Relaxed structures: R-3m NaTmS2(10-14) on Fd-3m Si(110)

4 cells of NaTmS2(10-14) on 6 of Si(110), with [04-4-1] along [001]; the film is strained by +3.7% and −2.5% in the plane and +0.1% along its normal. The learned potential PET-MAD placed the film on the substrate, for up to three pairs of terminations. DFT then relaxed up to 6 Å on each side of the interface, with the rest of the substrate held and the rest of the film rigid, and the same atoms of each slab alone.

The interface (12 H, 28 Na, 56 S, 144 Si and 28 Tm atoms), relaxed in r2SCAN+rVV10:
268
Lattice="0 10.862 0 -11.5209 0 0 0 0 56" pbc="T T F"
H -11.513 2.223 6.919
H -7.673 2.223 6.919
H -3.832 2.223 6.919
H -9.589 4.58 6.918
H -5.749 4.58 6.918
H -1.909 4.58 6.918
H -11.513 7.654 6.919
H -7.673 7.654 6.919
H -3.832 7.654 6.919
H -9.589 10.011 6.918
H -5.749 10.011 6.918
H -1.909 10.011 6.918
Si -9.593 0.02 8.134
Si -5.753 0.02 8.134
Si -1.913 0.02 8.134
Si -11.513 1.355 8.135
Si -7.672 1.355 8.135
Si -3.832 1.355 8.135
Si -9.593 5.451 8.134
Si -5.753 5.451 8.134
Si -1.913 5.451 8.134
Si -11.513 6.786 8.135
Si -7.672 6.786 8.135
Si -3.832 6.786 8.135
Si -11.515 2.723 10.035
Si -7.675 2.723 10.035
Si -3.834 2.723 10.035
Si -9.594 4.077 10.033
Si -5.754 4.077 10.033
Si -1.914 4.077 10.033
Si -11.515 8.154 10.035
Si -7.675 8.154 10.035
Si -3.834 8.154 10.035
Si -9.594 9.508 10.033
Si -5.754 9.508 10.033
Si -1.914 9.508 10.033
Si -9.599 0.004 11.948
Si -5.758 0.004 11.948
Si -1.918 0.004 11.948
Si -11.517 1.359 11.947
Si -7.677 1.359 11.947
Si -3.836 1.359 11.947
Si -9.599 5.435 11.948
Si -5.758 5.435 11.948
Si -1.918 5.435 11.948
Si -11.517 6.79 11.947
Si -7.677 6.79 11.947
Si -3.836 6.79 11.947
Si -7.681 2.716 13.862
Si -3.84 2.716 13.862
Si 0 2.716 13.862
Si -9.601 4.073 13.862
Si -5.76 4.073 13.862
Si -1.92 4.073 13.862
Si -7.681 8.146 13.862
Si -3.84 8.146 13.862
Si 0 8.146 13.862
Si -9.601 9.504 13.862
Si -5.76 9.504 13.862
Si -1.92 9.504 13.862
Si -9.601 0 15.782
Si -5.76 0 15.782
Si -1.92 0 15.782
Si -7.681 1.358 15.782
Si -3.84 1.358 15.782
Si 0 1.358 15.782
Si -9.601 5.431 15.782
Si -5.76 5.431 15.782
Si -1.92 5.431 15.782
Si -7.681 6.789 15.782
Si -3.84 6.789 15.782
Si 0 6.789 15.782
Si -7.681 2.716 17.702
Si -3.84 2.716 17.702
Si 0 2.716 17.702
Si -9.601 4.073 17.702
Si -5.76 4.073 17.702
Si -1.92 4.073 17.702
Si -7.681 8.146 17.702
Si -3.84 8.146 17.702
Si 0 8.146 17.702
Si -9.601 9.504 17.702
Si -5.76 9.504 17.702
Si -1.92 9.504 17.702
Si -9.601 0 19.622
Si -5.76 0 19.622
Si -1.92 0 19.622
Si -7.681 1.358 19.622
Si -3.84 1.358 19.622
Si 0 1.358 19.622
Si -9.601 5.431 19.622
Si -5.76 5.431 19.622
Si -1.92 5.431 19.622
Si -7.681 6.789 19.622
Si -3.84 6.789 19.622
Si 0 6.789 19.622
Si -7.681 2.716 21.542
Si -3.84 2.716 21.542
Si 0 2.716 21.542
Si -9.601 4.073 21.542
Si -5.76 4.073 21.542
Si -1.92 4.073 21.542
Si -7.681 8.146 21.542
Si -3.84 8.146 21.542
Si 0 8.146 21.542
Si -9.601 9.504 21.542
Si -5.76 9.504 21.542
Si -1.92 9.504 21.542
Si -9.601 0 23.462
Si -5.76 0 23.462
Si -1.92 0 23.462
Si -7.681 1.358 23.462
Si -3.84 1.358 23.462
Si 0 1.358 23.462
Si -9.601 5.431 23.462
Si -5.76 5.431 23.462
Si -1.92 5.431 23.462
Si -7.681 6.789 23.462
Si -3.84 6.789 23.462
Si 0 6.789 23.462
Si -3.827 2.719 25.359
Si -0.027 2.71 25.429
Si -7.69 2.751 25.358
Si -9.623 4.081 25.384
Si -5.748 4.087 25.4
Si -1.933 4.097 25.415
Si -7.654 8.14 25.374
Si -3.833 8.121 25.445
Si -11.509 8.155 25.361
Si -9.583 9.496 25.376
Si -5.742 9.492 25.353
Si -1.907 9.483 25.419
Si -5.737 0.012 27.222
Si -7.67 1.322 27.239
Si -3.799 1.317 27.219
Si -9.618 0.005 27.272
Si -9.557 5.477 27.263
Si -7.652 6.829 27.313
Si -0.012 6.757 27.272
Si -0.001 1.343 27.392
Si -5.774 5.396 27.361
Si -1.946 5.463 27.369
Si -1.908 10.804 27.395
Si -3.885 6.809 27.46
Si -7.605 3.024 28.79
Si -11.501 8.432 28.858
Si -3.731 2.488 29.185
Si -11.29 2.845 29.217
Si -1.896 3.961 29.181
Si -7.711 8.188 29.196
Si -5.965 9.79 29.241
Si -5.565 3.985 29.273
Si -9.47 4.327 29.293
Si -9.578 9.618 29.253
Si -4.187 8.297 29.352
Si -2.051 9.412 29.405
S -11.037 2.097 31.339
S -2.117 4.806 31.276
S -4.671 7.557 31.464
S -1.822 10.286 31.514
Tm -2.244 2.113 31.654
Na -7.613 2.26 31.885
Tm -4.916 4.919 31.897
Tm -10.411 10.36 31.876
Na -5.033 10.437 31.941
Na -10.459 4.938 31.964
Na -1.767 7.496 31.956
Tm -7.694 7.778 31.997
S -10.408 7.696 32.124
S -4.838 2.281 32.236
S -7.516 5.12 32.197
S -7.871 10.399 32.247
S -1.953 2.176 34.417
S -4.755 4.994 34.642
S -10.72 10.422 34.614
S -7.694 7.696 34.746
Na -10.457 2.291 34.786
Tm -4.679 2.314 34.789
Na -1.791 4.946 34.795
Tm -7.53 5.036 34.791
Tm -10.421 7.743 34.767
Na -4.682 7.724 34.788
S -1.683 7.75 34.841
Tm -1.847 10.41 34.821
S -7.442 2.366 34.909
S -10.325 5.048 34.868
Na -7.592 10.461 34.881
S -4.534 10.466 34.873
S -4.712 2.272 37.474
S -7.592 4.987 37.474
S -10.472 7.703 37.474
S -1.832 10.418 37.474
Tm -7.487 2.332 37.566
Na -1.728 2.332 37.565
Tm -10.368 5.047 37.566
Na -4.609 5.048 37.565
Na -7.489 7.763 37.565
Tm -1.727 7.763 37.566
Na -10.369 10.479 37.565
Tm -4.607 10.478 37.566
S -10.267 2.393 37.656
S -1.627 5.109 37.656
S -4.507 7.824 37.656
S -7.387 10.54 37.656
S -7.537 2.324 40.26
S -10.417 5.039 40.26
S -1.776 7.755 40.26
S -4.657 10.47 40.26
Tm -10.312 2.384 40.351
Na -4.553 2.384 40.351
S -1.571 2.445 40.441
Na -7.434 5.1 40.351
Tm -1.672 5.099 40.351
S -4.452 5.161 40.441
Na -10.314 7.815 40.351
Tm -4.552 7.815 40.351
S -7.332 7.876 40.441
Tm -7.432 10.53 40.351
Na -1.673 10.531 40.351
S -10.212 10.592 40.441
S -10.362 2.376 43.045
S -1.721 5.091 43.045
S -4.601 7.807 43.045
S -7.481 10.522 43.045
Na -7.378 2.436 43.136
Tm -1.617 2.436 43.136
Na -10.258 5.152 43.136
Tm -4.497 5.151 43.136
Tm -7.377 7.867 43.136
Na -1.618 7.867 43.136
Tm -10.257 10.582 43.136
Na -4.498 10.583 43.136
S -4.396 2.497 43.227
S -7.277 5.213 43.227
S -10.157 7.928 43.227
S -1.516 10.644 43.227
S -1.674 2.428 45.891
S -4.554 5.143 45.891
S -7.435 7.859 45.891
S -10.315 10.574 45.891
Na -10.211 2.434 45.992
S -7.208 2.465 45.988
Tm -4.422 2.465 45.987
Na -1.57 5.15 45.992
S -10.088 5.18 45.988
Tm -7.302 5.18 45.987
Tm -10.182 7.896 45.987
Na -4.45 7.865 45.992
S -1.447 7.896 45.988
Na -7.331 10.581 45.992
S -4.327 10.611 45.988
Tm -1.541 10.611 45.987
Tm -7.337 2.371 48.633
Tm -10.217 5.086 48.633
Tm -1.576 7.802 48.633
Tm -4.457 10.517 48.633
S -4.556 2.38 48.719
S -7.436 5.096 48.719
S -10.316 7.811 48.719
S -1.675 10.527 48.719
Na -1.48 2.456 48.796
Na -4.36 5.171 48.796
Na -7.24 7.887 48.796
Na -10.12 10.602 48.796
S -10.002 2.473 48.932
S -1.362 5.189 48.932
S -4.242 7.904 48.932
S -7.122 10.62 48.932

The strained slab of R-3m NaTmS2(10-14) alone (28 Na, 56 S and 28 Tm atoms), relaxed in r2SCAN+rVV10:
112
Lattice="0 10.862 0 -11.5209 0 0 0 0 30.24" pbc="T T F"
S -10.7 2.168 6.63
S -2.059 4.884 6.629
S -4.939 7.599 6.629
S -7.819 10.315 6.629
Na -7.679 2.222 6.726
Na -10.565 4.938 6.726
Na -1.923 7.654 6.725
Na -4.808 10.369 6.726
S -4.572 2.314 6.842
S -7.452 5.03 6.842
S -10.333 7.745 6.842
S -1.692 10.461 6.842
Tm -1.817 2.293 6.943
Tm -4.697 5.009 6.943
Tm -7.577 7.724 6.943
Tm -10.458 10.441 6.943
Tm -4.703 2.23 9.535
S -1.944 2.207 9.524
Na -10.436 2.264 9.513
Tm -7.583 4.945 9.534
S -4.824 4.922 9.524
Na -1.795 4.98 9.513
S -7.704 7.638 9.524
Tm -10.463 7.661 9.534
Na -4.676 7.695 9.513
S -10.584 10.353 9.524
Na -7.556 10.411 9.513
Tm -1.823 10.376 9.534
S -7.423 2.293 9.634
S -10.303 5.008 9.634
S -1.662 7.724 9.634
S -4.543 10.439 9.634
S -4.718 2.213 12.244
S -7.599 4.928 12.244
S -10.479 7.644 12.244
S -1.838 10.359 12.244
Tm -7.494 2.273 12.335
Na -1.735 2.273 12.335
Tm -10.374 4.988 12.335
Na -4.615 4.989 12.335
Na -7.496 7.704 12.335
Tm -1.734 7.704 12.335
Na -10.376 10.42 12.335
Tm -4.614 10.419 12.335
S -10.274 2.334 12.426
S -1.633 5.05 12.426
S -4.513 7.765 12.426
S -7.394 10.481 12.426
S -7.544 2.265 15.029
S -10.424 4.981 15.029
S -1.783 7.696 15.029
S -4.663 10.412 15.029
Tm -10.319 2.325 15.121
Na -4.56 2.325 15.12
Na -7.44 5.041 15.12
Tm -1.679 5.04 15.121
Na -10.321 7.756 15.12
Tm -4.559 7.756 15.121
Tm -7.439 10.471 15.121
Na -1.68 10.472 15.12
S -1.578 2.386 15.211
S -4.458 5.102 15.211
S -7.338 7.817 15.211
S -10.219 10.533 15.211
S -10.368 2.317 17.815
S -1.728 5.032 17.815
S -4.608 7.748 17.815
S -7.488 10.463 17.815
Na -7.385 2.377 17.905
Tm -1.623 2.377 17.906
Na -10.265 5.093 17.905
Tm -4.504 5.092 17.906
Tm -7.384 7.808 17.906
Na -1.625 7.808 17.905
Tm -10.264 10.523 17.906
Na -4.505 10.524 17.905
S -4.403 2.439 17.996
S -7.283 5.154 17.996
S -10.164 7.87 17.996
S -1.523 10.585 17.996
S -1.681 2.369 20.66
S -4.561 5.084 20.66
S -7.441 7.8 20.66
S -10.322 10.515 20.66
Na -10.217 2.376 20.761
S -7.214 2.406 20.758
Tm -4.428 2.406 20.757
S -10.095 5.122 20.758
Tm -7.309 5.121 20.757
Na -1.577 5.091 20.761
Tm -10.189 7.837 20.757
Na -4.457 7.807 20.761
S -1.454 7.837 20.758
Na -7.337 10.522 20.761
S -4.334 10.553 20.758
Tm -1.548 10.552 20.757
Tm -7.344 2.312 23.403
Tm -10.224 5.027 23.403
Tm -1.583 7.743 23.403
Tm -4.463 10.458 23.403
S -4.562 2.321 23.489
S -7.443 5.037 23.489
S -10.323 7.752 23.489
S -1.682 10.468 23.489
Na -1.486 2.397 23.566
Na -4.367 5.112 23.566
Na -7.247 7.828 23.566
Na -10.127 10.543 23.566
S -10.009 2.414 23.701
S -1.369 5.13 23.701
S -4.249 7.845 23.701
S -7.129 10.561 23.701
